Relaxed structures: Fm-3m NaBr(100) on I4/mcm KN3(112)

8 cells of NaBr(100) on 3 of KN3(112), with [011] along [1-10]; the film is strained by +2.9% and −0.9% in the plane and −0.2% along its normal. The learned potential PET-MAD placed the film on the substrate, for up to three pairs of terminations. DFT then relaxed up to 6 Å on each side of the interface, with the rest of the substrate held and the rest of the film rigid, and the same atoms of each slab alone.

The interface (56 Br, 42 K, 126 N and 56 Na atoms), relaxed in r2SCAN+rVV10:
280
Lattice="0 8.5679 0 -16.5082 0 0 0 0 51.2" pbc="T T F"
N -15.846 6.427 6.758
N -10.344 6.427 6.758
N -4.841 6.427 6.758
K -14.153 4.36 7.324
K -8.651 4.36 7.324
K -3.148 4.36 7.324
K -14.154 8.493 7.324
K -8.652 8.493 7.324
K -3.149 8.493 7.324
N -11.376 0.967 7.362
N -5.873 0.967 7.362
N -0.371 0.967 7.362
N -11.372 2.143 7.359
N -5.87 2.143 7.359
N -0.367 2.143 7.359
N -11.37 3.32 7.351
N -5.868 3.32 7.351
N -0.365 3.32 7.351
N -11.334 6.428 7.374
N -5.831 6.428 7.374
N -0.329 6.428 7.374
N -12.337 6.428 7.999
N -6.834 6.428 7.999
N -1.331 6.428 7.999
N -13.852 2.143 9.154
N -8.349 2.143 9.154
N -2.846 2.143 9.154
N -14.729 2.145 9.938
N -9.226 2.145 9.938
N -3.723 2.145 9.938
K -11.952 4.296 10
K -6.45 4.296 10
K -0.947 4.296 10
N -14.7 5.249 10.012
N -9.197 5.249 10.012
N -3.695 5.249 10.012
N -14.7 6.424 10.007
N -9.197 6.424 10.007
N -3.695 6.424 10.007
N -14.703 7.598 10.006
N -9.201 7.598 10.006
N -3.698 7.598 10.006
K -11.956 8.562 10.003
K -6.454 8.562 10.003
K -0.951 8.562 10.003
N -15.604 2.145 10.722
N -10.101 2.145 10.722
N -4.598 2.145 10.722
N -11.585 6.426 11.966
N -6.083 6.426 11.966
N -0.58 6.426 11.966
K -15.257 0 12.708
K -9.754 0 12.708
K -4.252 0 12.708
N -12.506 0.96 12.708
N -7.003 0.96 12.708
N -1.5 0.96 12.708
N -12.506 2.142 12.708
N -7.003 2.142 12.708
N -1.5 2.142 12.708
N -12.506 3.324 12.708
N -7.003 3.324 12.708
N -1.5 3.324 12.708
K -15.257 4.284 12.708
K -9.754 4.284 12.708
K -4.252 4.284 12.708
N -12.506 6.426 12.708
N -7.003 6.426 12.708
N -1.5 6.426 12.708
N -13.426 6.426 13.45
N -7.923 6.426 13.45
N -2.42 6.426 13.45
N -14.921 2.142 14.655
N -9.418 2.142 14.655
N -3.915 2.142 14.655
K -13.089 0 15.397
K -7.587 0 15.397
K -2.084 0 15.397
N -15.841 2.142 15.397
N -10.338 2.142 15.397
N -4.835 2.142 15.397
K -13.089 4.284 15.397
K -7.587 4.284 15.397
K -2.084 4.284 15.397
N -15.841 5.244 15.397
N -10.338 5.244 15.397
N -4.835 5.244 15.397
N -15.841 6.426 15.397
N -10.338 6.426 15.397
N -4.835 6.426 15.397
N -15.841 7.608 15.397
N -10.338 7.608 15.397
N -4.835 7.608 15.397
N -11.258 2.142 16.139
N -5.755 2.142 16.139
N -0.253 2.142 16.139
N -12.753 6.426 17.344
N -7.25 6.426 17.344
N -1.748 6.426 17.344
K -16.424 0 18.086
K -10.922 0 18.086
K -5.419 0 18.086
N -13.673 0.96 18.086
N -8.17 0.96 18.086
N -2.668 0.96 18.086
N -13.673 2.142 18.086
N -8.17 2.142 18.086
N -2.668 2.142 18.086
N -13.673 3.324 18.086
N -8.17 3.324 18.086
N -2.668 3.324 18.086
K -16.424 4.284 18.086
K -10.922 4.284 18.086
K -5.419 4.284 18.086
N -13.673 6.426 18.086
N -8.17 6.426 18.086
N -2.668 6.426 18.086
N -14.593 6.426 18.827
N -9.09 6.426 18.827
N -3.588 6.426 18.827
N -16.148 2.163 20.01
N -10.576 2.151 20.003
N -5.088 2.155 20.017
N -11.486 2.146 20.749
N -5.987 5.25 20.749
N -5.993 6.425 20.727
N -5.999 7.601 20.708
K -3.228 8.539 20.712
K -8.727 8.561 20.694
N -5.978 2.173 20.783
N -0.553 2.183 20.751
K -8.719 4.246 20.776
K -3.26 4.301 20.799
N -11.516 6.425 20.84
N -11.546 7.6 20.818
N -0.492 7.59 20.809
K -14.301 0.054 20.858
K -14.233 4.231 20.868
N -11.488 5.247 20.863
N -0.441 5.239 20.9
N -0.467 6.416 20.855
N -12.391 2.143 21.499
N -6.871 2.191 21.55
N -1.464 2.204 21.493
N -8.36 6.405 22.589
N -2.949 6.436 22.777
N -3.956 0.95 23.162
N -9.326 0.973 23.18
N -15.28 1.646 23.186
N -13.939 6.465 23.187
N -3.954 2.109 23.338
N -9.195 6.513 23.414
K -6.574 8.562 23.371
K -1.166 0.146 23.477
N -3.948 3.276 23.525
K -6.522 4.393 23.488
N -3.895 6.491 23.475
K -11.935 0.082 23.562
N -9.231 2.076 23.561
K -1.219 4.302 23.577
K -11.722 4.441 23.642
N -15.032 6.499 23.641
N -14.365 2.048 23.805
N -9.133 3.187 23.956
N -16.116 6.53 24.082
N -4.841 6.546 24.166
N -10.023 6.626 24.237
N -13.44 2.446 24.411
Br -6.947 0.543 26.531
Br -2.701 0.451 26.552
Na -9.07 2.707 26.555
Br -2.668 4.692 26.642
Na -9.191 6.851 26.592
Na -4.84 6.862 26.567
Br -15.218 0.368 26.721
Br -11.143 0.456 26.716
Na -4.774 2.638 26.681
Br -6.95 4.765 26.674
Na -0.601 6.777 26.663
Na -13.199 2.523 26.786
Br -15.216 4.606 26.755
Br -11.22 4.696 26.839
Na -13.219 6.811 26.899
Na -0.682 2.506 27
Na -6.975 0.45 29.565
Na -2.836 0.409 29.609
Na -11.077 0.454 29.646
Br -9.012 2.585 29.612
Br -4.877 2.581 29.606
Na -6.973 4.735 29.615
Na -2.832 4.744 29.628
Br -9.025 6.878 29.608
Br -4.895 6.879 29.575
Br -0.771 6.855 29.645
Na -15.214 0.414 29.675
Br -13.173 2.553 29.707
Na -15.213 4.706 29.68
Na -11.086 4.702 29.698
Br -13.157 6.859 29.727
Br -0.79 2.558 29.761
Br -15.217 0.434 32.596
Br -11.09 0.434 32.596
Br -6.963 0.434 32.596
Br -2.836 0.434 32.596
Na -13.153 2.576 32.596
Na -9.026 2.576 32.596
Na -4.899 2.576 32.596
Na -0.772 2.576 32.596
Br -15.217 4.718 32.596
Br -11.09 4.718 32.596
Br -6.963 4.718 32.596
Br -2.836 4.718 32.596
Na -13.153 6.86 32.596
Na -9.026 6.86 32.596
Na -4.899 6.86 32.596
Na -0.772 6.86 32.596
Na -15.217 0.434 35.536
Na -11.09 0.434 35.536
Na -6.963 0.434 35.536
Na -2.836 0.434 35.536
Br -13.153 2.576 35.536
Br -9.026 2.576 35.536
Br -4.899 2.576 35.536
Br -0.772 2.576 35.536
Na -15.217 4.718 35.536
Na -11.09 4.718 35.536
Na -6.963 4.718 35.536
Na -2.836 4.718 35.536
Br -13.153 6.86 35.536
Br -9.026 6.86 35.536
Br -4.899 6.86 35.536
Br -0.772 6.86 35.536
Br -15.217 0.434 38.477
Br -11.09 0.434 38.477
Br -6.963 0.434 38.477
Br -2.836 0.434 38.477
Na -13.153 2.576 38.477
Na -9.026 2.576 38.477
Na -4.899 2.576 38.477
Na -0.772 2.576 38.477
Br -15.217 4.718 38.477
Br -11.09 4.718 38.477
Br -6.963 4.718 38.477
Br -2.836 4.718 38.477
Na -13.153 6.86 38.477
Na -9.026 6.86 38.477
Na -4.899 6.86 38.477
Na -0.772 6.86 38.477
Na -15.208 0.437 41.438
Na -11.081 0.437 41.438
Na -6.953 0.437 41.438
Na -2.826 0.437 41.438
Br -13.154 2.573 41.4
Br -9.027 2.573 41.4
Br -4.9 2.573 41.4
Br -0.773 2.573 41.4
Na -15.208 4.721 41.438
Na -11.081 4.721 41.438
Na -6.953 4.721 41.438
Na -2.826 4.721 41.438
Br -13.154 6.857 41.4
Br -9.027 6.857 41.4
Br -4.9 6.857 41.4
Br -0.773 6.857 41.4
Na -13.15 2.574 44.29
Na -9.023 2.574 44.29
Na -4.896 2.574 44.29
Na -0.769 2.574 44.29
Na -13.15 6.858 44.29
Na -9.023 6.858 44.29
Na -4.896 6.858 44.29
Na -0.769 6.858 44.29
Br -15.215 0.43 44.416
Br -11.088 0.43 44.416
Br -6.961 0.43 44.416
Br -2.834 0.43 44.416
Br -15.215 4.714 44.416
Br -11.088 4.714 44.416
Br -6.961 4.714 44.416
Br -2.834 4.714 44.416

The strained slab of Fm-3m NaBr(100) alone (56 Br and 56 Na atoms), relaxed in r2SCAN+rVV10:
112
Lattice="0 8.5679 0 -16.5082 0 0 0 0 32" pbc="T T F"
Br -15.23 0.438 7.124
Br -11.101 0.442 7.127
Br -6.974 0.442 7.129
Br -2.85 0.441 7.127
Br -15.23 4.724 7.121
Br -11.103 4.726 7.125
Br -6.976 4.727 7.127
Br -2.85 4.725 7.125
Na -13.159 2.581 7.25
Na -0.781 6.866 7.249
Na -9.032 2.586 7.254
Na -4.904 2.586 7.252
Na -0.784 2.579 7.254
Na -13.164 6.864 7.252
Na -9.039 6.871 7.253
Na -4.911 6.867 7.257
Na -15.234 0.442 10.093
Na -11.106 0.443 10.091
Na -6.98 0.443 10.093
Na -2.857 0.44 10.092
Br -13.171 2.585 10.133
Br -9.046 2.586 10.136
Br -4.919 2.587 10.136
Br -0.79 2.585 10.132
Na -15.234 4.726 10.093
Na -11.106 4.726 10.092
Na -6.982 4.728 10.092
Na -2.856 4.728 10.091
Br -13.172 6.867 10.134
Br -9.045 6.868 10.136
Br -4.918 6.868 10.137
Br -0.791 6.867 10.133
Br -15.236 0.447 13.058
Br -11.109 0.447 13.058
Br -6.982 0.447 13.058
Br -2.855 0.447 13.058
Na -13.173 2.589 13.058
Na -9.046 2.589 13.058
Na -4.918 2.589 13.058
Na -0.791 2.589 13.058
Br -15.236 4.731 13.058
Br -11.109 4.731 13.058
Br -6.982 4.731 13.058
Br -2.855 4.731 13.058
Na -13.173 6.873 13.058
Na -9.046 6.873 13.058
Na -4.918 6.873 13.058
Na -0.791 6.873 13.058
Na -15.236 0.447 15.998
Na -11.109 0.447 15.998
Na -6.982 0.447 15.998
Na -2.855 0.447 15.998
Br -13.173 2.589 15.998
Br -9.046 2.589 15.998
Br -4.918 2.589 15.998
Br -0.791 2.589 15.998
Na -15.236 4.731 15.998
Na -11.109 4.731 15.998
Na -6.982 4.731 15.998
Na -2.855 4.731 15.998
Br -13.173 6.873 15.998
Br -9.046 6.873 15.998
Br -4.918 6.873 15.998
Br -0.791 6.873 15.998
Br -15.236 0.447 18.939
Br -11.109 0.447 18.939
Br -6.982 0.447 18.939
Br -2.855 0.447 18.939
Na -13.173 2.589 18.939
Na -9.046 2.589 18.939
Na -4.918 2.589 18.939
Na -0.791 2.589 18.939
Br -15.236 4.731 18.939
Br -11.109 4.731 18.939
Br -6.982 4.731 18.939
Br -2.855 4.731 18.939
Na -13.173 6.873 18.939
Na -9.046 6.873 18.939
Na -4.918 6.873 18.939
Na -0.791 6.873 18.939
Na -15.227 0.45 21.901
Na -11.1 0.45 21.901
Na -6.973 0.45 21.901
Na -2.845 0.45 21.901
Br -13.173 2.586 21.863
Br -9.046 2.586 21.863
Br -4.919 2.586 21.863
Br -0.792 2.586 21.863
Na -15.227 4.734 21.901
Na -11.1 4.734 21.901
Na -6.973 4.734 21.901
Na -2.845 4.734 21.901
Br -13.173 6.87 21.863
Br -9.046 6.87 21.863
Br -4.919 6.87 21.863
Br -0.792 6.87 21.863
Na -13.169 2.586 24.753
Na -9.042 2.586 24.753
Na -4.915 2.586 24.753
Na -0.788 2.586 24.753
Na -13.169 6.87 24.753
Na -9.042 6.87 24.753
Na -4.915 6.87 24.753
Na -0.788 6.87 24.753
Br -15.235 0.442 24.879
Br -11.107 0.442 24.879
Br -6.98 0.442 24.879
Br -2.853 0.442 24.879
Br -15.235 4.726 24.879
Br -11.107 4.726 24.879
Br -6.98 4.726 24.879
Br -2.853 4.726 24.879
